Relaxed structures from a DFT study of gaseous Mn(CO)5; name: pentacarbonylmanganese

They can include metastable forms and fragments. An ion may have rearranged or come apart. Learned potentials proposed many of the starting structures.

The neutral form of Mn(CO)5 (5 C, 1 Mn and 5 O atoms, doublet), relaxed in ωB97X-D3(BJ):
11
pbc="F F F"
Mn 0.111 -0.052 0.209
C 1.81 0.486 -0.325
O 2.842 0.82 -0.665
C -0.727 0.337 -1.361
O -1.252 0.58 -2.344
C -1.398 -0.678 1.1
O -2.329 -1.057 1.631
C -0.14 1.613 1.001
O -0.299 2.636 1.471
C 0.558 -1.807 -0.22
O 0.824 -2.877 -0.496

The cation of Mn(CO)5 (5 C, 1 Mn and 5 O atoms, charge +1, singlet), relaxed in ωB97X-D3(BJ):
11
pbc="F F F"
Mn 0.191 -0.088 0.357
C 1.877 0.518 -0.349
O 2.846 0.879 -0.786
C -0.665 0.306 -1.243
O -1.187 0.544 -2.212
C -1.459 -0.711 1.131
O -2.435 -1.068 1.554
C -0.161 1.683 1.027
O -0.379 2.723 1.39
C 0.58 -1.876 -0.246
O 0.792 -2.911 -0.624

The anion of Mn(CO)5 (5 C, 1 Mn and 5 O atoms, charge -1, singlet), relaxed in ωB97X-D3(BJ):
11
pbc="F F F"
Mn -0.001 0 -0.001
C -0.685 -1.441 0.814
O -1.126 -2.373 1.343
C -1.234 1.05 0.819
O -2.018 1.718 1.338
C 1.314 0.929 0.784
O 2.166 1.531 1.291
C 1.233 -1.049 -0.82
O 2.018 -1.716 -1.338
C -0.629 0.51 -1.598
O -1.038 0.84 -2.632
